Relaxed structures from a DFT study of the reaction Cl* + H* → HCl(g) (recombinative desorption) at the two atoms of one dimer (Si-Cl and Si-H) on otherwise H-covered Si(001)-2×1, with one As atom in the nearest like top site that isn't bonded to the site

They can include metastable forms and reference structures, such as a clean host or a free molecule. Learned potentials proposed many of the starting structures, and made any amorphous part.

A slab (AsClH46Si111), relaxed in r2SCAN+rVV10 with the first 64 atoms held:
159
Lattice="15.3748 0 0 0 15.3748 0 0 0 25" pbc="T T F"
H 1.922 0.789 6
H 5.766 0.789 6
H 9.609 0.789 6
H 13.453 0.789 6
H 1.922 3.055 6
H 5.766 3.055 6
H 9.609 3.055 6
H 13.453 3.055 6
H 1.922 4.633 6
H 5.766 4.633 6
H 9.609 4.633 6
H 13.453 4.633 6
H 1.922 6.899 6
H 5.766 6.899 6
H 9.609 6.899 6
H 13.453 6.899 6
H 1.922 8.476 6
H 5.766 8.476 6
H 9.609 8.476 6
H 13.453 8.476 6
H 1.922 10.742 6
H 5.766 10.742 6
H 9.609 10.742 6
H 13.453 10.742 6
H 1.922 12.32 6
H 5.766 12.32 6
H 9.609 12.32 6
H 13.453 12.32 6
H 1.922 14.586 6
H 5.766 14.586 6
H 9.609 14.586 6
H 13.453 14.586 6
Si 1.922 1.922 6.968
Si 5.766 1.922 6.968
Si 9.609 1.922 6.968
Si 13.453 1.922 6.968
Si 1.922 5.766 6.968
Si 5.766 5.766 6.968
Si 9.609 5.766 6.968
Si 13.453 5.766 6.968
Si 1.922 9.609 6.968
Si 5.766 9.609 6.968
Si 9.609 9.609 6.968
Si 13.453 9.609 6.968
Si 1.922 13.453 6.968
Si 5.766 13.453 6.968
Si 9.609 13.453 6.968
Si 13.453 13.453 6.968
Si 0 1.922 8.327
Si 3.844 1.922 8.327
Si 7.687 1.922 8.327
Si 11.531 1.922 8.327
Si 0 5.766 8.327
Si 3.844 5.766 8.327
Si 7.687 5.766 8.327
Si 11.531 5.766 8.327
Si 0 9.609 8.327
Si 3.844 9.609 8.327
Si 7.687 9.609 8.327
Si 11.531 9.609 8.327
Si 0 13.453 8.327
Si 3.844 13.453 8.327
Si 7.687 13.453 8.327
Si 11.531 13.453 8.327
Si 3.88 0.002 9.688
Si 7.653 0 9.683
Si 11.566 -0.001 9.683
Si 15.341 0.001 9.686
Si 3.873 3.843 9.681
Si 7.652 3.844 9.681
Si 11.569 3.844 9.679
Si 15.342 3.844 9.685
Si 3.879 7.685 9.687
Si 7.653 7.688 9.683
Si 11.568 7.688 9.682
Si 15.342 7.687 9.686
Si 3.874 11.532 9.683
Si 7.653 11.531 9.685
Si 11.562 11.531 9.686
Si 15.34 11.531 9.685
Si 9.613 3.844 10.943
Si 9.61 7.694 10.948
Si 1.922 0.001 10.96
Si 1.922 3.844 10.96
Si 1.923 7.686 10.96
Si 1.92 11.531 10.959
Si 9.607 11.531 10.961
Si 9.609 15.368 10.951
Si 5.771 0.006 11.135
Si 13.451 0.002 11.13
Si 5.76 3.842 11.119
Si 13.452 3.843 11.126
Si 5.77 7.681 11.133
Si 13.452 7.685 11.131
Si 5.763 11.533 11.124
Si 13.451 11.532 11.128
Si 1.922 1.923 12.277
Si 9.613 1.922 12.251
Si 1.924 5.765 12.277
Si 9.618 5.769 12.251
Si 1.922 9.609 12.275
Si 9.612 9.606 12.274
Si 1.92 13.453 12.275
Si 9.606 13.453 12.277
Si 5.772 1.936 12.537
Si 13.447 1.927 12.533
Si 5.767 5.75 12.533
Si 13.45 5.76 12.533
Si 5.758 9.61 12.523
Si 13.453 9.609 12.531
Si 5.764 13.453 12.529
Si 13.449 13.454 12.531
Si 7.826 1.969 13.75
Si 7.82 5.707 13.742
Si 0.107 1.923 13.77
Si 3.735 1.925 13.773
Si 11.402 1.921 13.763
Si 0.109 5.764 13.77
Si 3.735 5.762 13.775
Si 11.407 5.766 13.764
Si 0.11 9.609 13.769
Si 3.732 9.608 13.771
Si 7.788 9.609 13.757
Si 11.422 9.609 13.772
Si 0.108 13.453 13.769
Si 3.733 13.453 13.768
Si 7.793 13.461 13.771
Si 11.417 13.455 13.772
Si 8.396 7.661 14.944
Si 0.718 0 14.988
Si 3.126 0 14.988
Si 8.392 0.028 14.98
Si 10.8 0.003 14.988
Si 0.715 3.843 14.992
Si 3.123 3.843 14.996
Si 10.732 3.844 14.953
Si 0.72 7.687 14.988
Si 3.129 7.687 14.993
Si 10.807 7.685 14.986
Si 0.718 11.531 14.988
Si 3.126 11.531 14.989
Si 8.401 11.53 14.991
Si 10.809 11.531 14.99
As 8.286 3.844 15.202
H 0.183 0 16.382
H 3.66 -0.001 16.382
H 7.853 0.034 16.372
H 11.339 0.013 16.38
H 0.175 3.843 16.383
H 3.659 3.843 16.389
H 11.239 3.844 16.356
H 0.183 7.687 16.381
H 3.662 7.69 16.386
H 11.306 7.676 16.392
H 0.181 11.53 16.381
H 3.662 11.532 16.382
H 7.862 11.523 16.382
H 11.343 11.53 16.383
Cl 7.614 7.658 16.876

A slab (AsH45Si111), relaxed in r2SCAN+rVV10 with the first 64 atoms held:
157
Lattice="15.3748 0 0 0 15.3748 0 0 0 25" pbc="T T F"
H 1.922 0.789 6
H 5.766 0.789 6
H 9.609 0.789 6
H 13.453 0.789 6
H 1.922 3.055 6
H 5.766 3.055 6
H 9.609 3.055 6
H 13.453 3.055 6
H 1.922 4.633 6
H 5.766 4.633 6
H 9.609 4.633 6
H 13.453 4.633 6
H 1.922 6.899 6
H 5.766 6.899 6
H 9.609 6.899 6
H 13.453 6.899 6
H 1.922 8.476 6
H 5.766 8.476 6
H 9.609 8.476 6
H 13.453 8.476 6
H 1.922 10.742 6
H 5.766 10.742 6
H 9.609 10.742 6
H 13.453 10.742 6
H 1.922 12.32 6
H 5.766 12.32 6
H 9.609 12.32 6
H 13.453 12.32 6
H 1.922 14.586 6
H 5.766 14.586 6
H 9.609 14.586 6
H 13.453 14.586 6
Si 1.922 1.922 6.968
Si 5.766 1.922 6.968
Si 9.609 1.922 6.968
Si 13.453 1.922 6.968
Si 1.922 5.766 6.968
Si 5.766 5.766 6.968
Si 9.609 5.766 6.968
Si 13.453 5.766 6.968
Si 1.922 9.609 6.968
Si 5.766 9.609 6.968
Si 9.609 9.609 6.968
Si 13.453 9.609 6.968
Si 1.922 13.453 6.968
Si 5.766 13.453 6.968
Si 9.609 13.453 6.968
Si 13.453 13.453 6.968
Si 0 1.922 8.327
Si 3.844 1.922 8.327
Si 7.687 1.922 8.327
Si 11.531 1.922 8.327
Si 0 5.766 8.327
Si 3.844 5.766 8.327
Si 7.687 5.766 8.327
Si 11.531 5.766 8.327
Si 0 9.609 8.327
Si 3.844 9.609 8.327
Si 7.687 9.609 8.327
Si 11.531 9.609 8.327
Si 0 13.453 8.327
Si 3.844 13.453 8.327
Si 7.687 13.453 8.327
Si 11.531 13.453 8.327
Si 3.881 0.002 9.689
Si 7.654 0 9.683
Si 11.568 -0.001 9.682
Si 15.343 0.001 9.684
Si 3.87 3.843 9.682
Si 7.644 3.841 9.674
Si 11.569 3.844 9.677
Si 15.337 3.845 9.688
Si 3.881 7.685 9.69
Si 7.662 7.688 9.688
Si 11.57 7.688 9.686
Si 15.34 7.686 9.688
Si 3.872 11.531 9.684
Si 7.648 11.534 9.678
Si 11.564 11.532 9.683
Si 15.336 11.53 9.687
Si 9.604 3.835 10.926
Si 9.602 11.543 10.943
Si 1.924 0.001 10.959
Si 1.918 3.844 10.96
Si 1.923 7.686 10.96
Si 9.618 7.696 10.964
Si 1.918 11.53 10.959
Si 9.611 15.368 10.95
Si 5.774 0.005 11.136
Si 13.454 0.002 11.127
Si 5.759 3.839 11.12
Si 13.447 3.85 11.135
Si 5.778 7.68 11.134
Si 13.453 7.685 11.139
Si 5.763 11.534 11.123
Si 13.447 11.525 11.135
Si 9.617 1.923 12.245
Si 9.641 5.751 12.248
Si 1.923 1.922 12.277
Si 1.921 5.765 12.278
Si 1.92 9.608 12.275
Si 9.636 9.629 12.271
Si 1.922 13.453 12.274
Si 9.61 13.454 12.271
Si 5.775 1.935 12.54
Si 13.45 1.926 12.529
Si 5.767 5.749 12.536
Si 5.759 9.609 12.524
Si 13.441 9.604 12.547
Si 5.768 13.452 12.532
Si 13.453 13.455 12.527
Si 13.436 5.765 12.552
Si 7.834 1.962 13.748
Si 7.822 5.659 13.75
Si 0.108 1.923 13.769
Si 3.736 1.924 13.773
Si 11.407 1.922 13.755
Si 0.107 5.766 13.773
Si 3.734 5.76 13.776
Si 11.393 5.808 13.798
Si 0.108 9.606 13.771
Si 3.732 9.609 13.77
Si 7.79 9.65 13.764
Si 11.411 9.568 13.802
Si 0.109 13.453 13.768
Si 3.734 13.453 13.768
Si 7.801 13.462 13.769
Si 11.423 13.453 13.765
Si 8.732 7.66 14.544
Si 0.718 0 14.987
Si 3.127 0 14.988
Si 8.403 0.025 14.978
Si 10.81 0.002 14.98
Si 0.714 3.844 14.992
Si 3.122 3.841 14.996
Si 10.766 3.847 14.952
Si 0.721 7.687 14.992
Si 3.13 7.687 14.99
Si 0.717 11.53 14.988
Si 3.125 11.532 14.988
Si 10.844 11.526 14.989
Si 8.439 11.55 15.003
As 8.317 3.821 15.214
Si 10.938 7.686 15.172
H 0.185 -0.001 16.381
H 7.863 0.034 16.37
H 11.349 0.014 16.372
H 0.178 3.84 16.385
H 3.658 3.842 16.389
H 11.258 3.822 16.361
H 0.192 7.687 16.388
H 3.669 7.689 16.383
H 0.184 11.532 16.383
H 3.662 11.532 16.381
H 7.888 11.531 16.389
H 11.364 11.549 16.388
H 3.661 15.373 16.382

A slab (AsH45Si111), relaxed in r2SCAN+rVV10 with the first 64 atoms held:
157
Lattice="15.3748 0 0 0 15.3748 0 0 0 25" pbc="T T F"
H 1.922 0.789 6
H 5.766 0.789 6
H 9.609 0.789 6
H 13.453 0.789 6
H 1.922 3.055 6
H 5.766 3.055 6
H 9.609 3.055 6
H 13.453 3.055 6
H 1.922 4.633 6
H 5.766 4.633 6
H 9.609 4.633 6
H 13.453 4.633 6
H 1.922 6.899 6
H 5.766 6.899 6
H 9.609 6.899 6
H 13.453 6.899 6
H 1.922 8.476 6
H 5.766 8.476 6
H 9.609 8.476 6
H 13.453 8.476 6
H 1.922 10.742 6
H 5.766 10.742 6
H 9.609 10.742 6
H 13.453 10.742 6
H 1.922 12.32 6
H 5.766 12.32 6
H 9.609 12.32 6
H 13.453 12.32 6
H 1.922 14.586 6
H 5.766 14.586 6
H 9.609 14.586 6
H 13.453 14.586 6
Si 1.922 1.922 6.968
Si 5.766 1.922 6.968
Si 9.609 1.922 6.968
Si 13.453 1.922 6.968
Si 1.922 5.766 6.968
Si 5.766 5.766 6.968
Si 9.609 5.766 6.968
Si 13.453 5.766 6.968
Si 1.922 9.609 6.968
Si 5.766 9.609 6.968
Si 9.609 9.609 6.968
Si 13.453 9.609 6.968
Si 1.922 13.453 6.968
Si 5.766 13.453 6.968
Si 9.609 13.453 6.968
Si 13.453 13.453 6.968
Si 0 1.922 8.327
Si 3.844 1.922 8.327
Si 7.687 1.922 8.327
Si 11.531 1.922 8.327
Si 0 5.766 8.327
Si 3.844 5.766 8.327
Si 7.687 5.766 8.327
Si 11.531 5.766 8.327
Si 0 9.609 8.327
Si 3.844 9.609 8.327
Si 7.687 9.609 8.327
Si 11.531 9.609 8.327
Si 0 13.453 8.327
Si 3.844 13.453 8.327
Si 7.687 13.453 8.327
Si 11.531 13.453 8.327
Si 3.877 0.002 9.686
Si 7.652 0 9.683
Si 11.564 -0.001 9.683
Si 15.339 0.001 9.688
Si 3.878 3.845 9.685
Si 7.651 3.843 9.679
Si 11.576 3.841 9.671
Si 15.346 3.843 9.685
Si 3.88 7.686 9.689
Si 7.649 7.688 9.687
Si 11.556 7.688 9.687
Si 15.34 7.687 9.687
Si 3.88 11.53 9.687
Si 7.653 11.531 9.682
Si 11.569 11.533 9.679
Si 15.344 11.531 9.685
Si 9.62 3.83 10.924
Si 9.614 11.542 10.944
Si 1.921 0.001 10.96
Si 1.924 3.844 10.96
Si 1.922 7.687 10.96
Si 9.6 7.692 10.966
Si 1.923 11.531 10.959
Si 9.607 15.366 10.952
Si 5.767 0.006 11.131
Si 13.447 0.002 11.133
Si 5.765 3.85 11.129
Si 13.454 3.84 11.123
Si 5.767 7.682 11.142
Si 13.444 7.686 11.128
Si 5.768 11.526 11.133
Si 13.452 11.535 11.126
Si 9.609 1.921 12.247
Si 9.586 5.743 12.247
Si 1.921 1.923 12.277
Si 1.924 5.765 12.278
Si 1.921 9.609 12.275
Si 9.574 9.626 12.273
Si 1.919 13.453 12.274
Si 9.602 13.452 12.273
Si 5.77 1.935 12.534
Si 13.443 1.928 12.537
Si 13.454 5.76 12.527
Si 5.772 9.605 12.544
Si 13.455 9.61 12.526
Si 5.761 13.455 12.525
Si 13.446 13.453 12.535
Si 5.78 5.757 12.553
Si 7.821 1.969 13.745
Si 0.106 1.923 13.77
Si 3.734 1.926 13.772
Si 11.394 1.919 13.763
Si 11.41 5.713 13.757
Si 0.109 5.763 13.772
Si 3.736 5.765 13.775
Si 7.833 5.762 13.781
Si 0.109 9.61 13.771
Si 3.732 9.607 13.77
Si 7.796 9.562 13.803
Si 11.423 9.661 13.768
Si 0.106 13.454 13.769
Si 3.731 13.453 13.767
Si 7.787 13.462 13.764
Si 11.409 13.456 13.772
Si 10.457 7.687 14.532
Si 0.717 0.001 14.988
Si 3.126 0.001 14.988
Si 8.384 0.028 14.972
Si 10.791 0.002 14.986
Si 0.715 3.842 14.993
Si 3.123 3.845 14.995
Si 10.691 3.823 14.968
Si 0.714 7.687 14.99
Si 3.123 7.687 14.992
Si 0.717 11.533 14.989
Si 3.125 11.531 14.988
Si 8.362 11.528 14.99
Si 10.768 11.553 15.005
As 8.257 3.843 15.197
Si 8.253 7.657 15.16
H 0.181 0 16.382
H 3.659 -0.001 16.382
H 7.844 0.033 16.364
H 11.33 0.012 16.378
H 0.174 3.843 16.384
H 3.655 3.842 16.389
H 11.218 3.845 16.362
H 0.173 7.687 16.381
H 3.652 7.69 16.388
H 0.179 11.531 16.382
H 3.659 11.534 16.382
H 11.321 11.533 16.391
H 7.844 11.551 16.39
